Crystal record: LaCoNiGa5 (Imm2)

LaCoNiGa5 was modelled from LaCo2Ga5 (Immm; itself a constructed crystal) by replacing 50% of the Co by Ni in an ordered pattern.

Method
Our DFT code relaxed the cell in r2SCAN, with our DFT code's soft PAW datasets, plane waves to 500 eV, Gaussian smearing of 0.1 eV. A copy was also relaxed with the hybrid HSE06 (our DFT code) and PBEsol (our DFT code).

Computing times, on virtual CPUs of a shared AMD EPYC server
Method | k-points | One run
r2SCAN (our DFT code) | 10×10×10 | 4.6 min on 1 CPU
PBEsol (our DFT code) | 10×10×10 | 2.3 min on 1 CPU
r2SCAN+rVV10 (our DFT code) | 10×10×10 | 2.8 min on 1 CPU
HSE06 (our DFT code) | 8×8×8 | 94 s on 12 CPUs
One run is the wall time to compute the 8-atom cell from scratch, at fixed geometry with those k-points, plus any analysis of its bands, orbitals and charges, which differs between methods.

The properties listed below are for a state with no moment on Co or Ni. HSE06 tends to make a metal's bands too wide and its moments too large, so a GGA is often nearer to measurement. The density of states is a broadened average over interpolated bands, and can be 20% or more from the value at the Fermi level itself.

Structure
The crystal is orthorhombic, Imm2 (No. 44), with a = 4.014 Å, b = 6.864 Å, c = 9.765 Å. Its sites are Ni 2b (1/2, 0, 0.267); Co 2b (0, 1/2, 0.230); Ga 2b (1/2, 0, 0.499), 4d (0, 0.194, 0.341), 4d (0, 0.190, 0.661); La 2a (0, 0, 0.001).

Stability
At 0 K, r2SCAN finds no imaginary vibration at the zone centre. Its r2SCAN energy of mixing from LaCo2Ga5 and LaNi2Ga5 in the Immm structure is −5 meV/atom.

Properties
Property | r2SCAN | HSE06 | PBEsol
Formation energy (eV/atom) | −0.500 | −0.481 | −0.532
Volume per atom (Å³) | 16.81 | 16.86 | 16.47
Bulk modulus (GPa) | n/a | n/a | 101
Density of states within 0.4 eV of E_F (states/eV per atom) | 0.40 | 0.30 | 0.42
Shear modulus (GPa) | n/a | n/a | 53
Debye temperature from elasticity (K) | n/a | n/a | 343

It has no band gap in r2SCAN. It has none in HSE06 either. The machine-learned potential SevenNet-l3i5 disagrees on the shear modulus, giving 25 GPa. Local-orbital BLYP in the program SIESTA disagrees on the volume per atom, giving 18.51 Å³.